Relaxed structures: bilayer Hg3AsSe4I

The layers stand free in vacuum.

One layer alone (1 As, 3 Hg, 1 I and 4 Se atoms), relaxed in r2SCAN+rVV10:
9
Lattice="7.672 0 0 -3.836 6.6442 0 0 0 22.68" pbc="T T F"
Se 0 2.059 12.147
Se -2.053 5.615 12.147
Se 2.053 5.615 12.147
As 0 0 13.391
Hg -1.915 3.324 13.541
Hg 1.915 3.324 13.541
Hg 0 6.64 13.541
Se 3.836 2.215 14.847
I 0 4.429 15.693
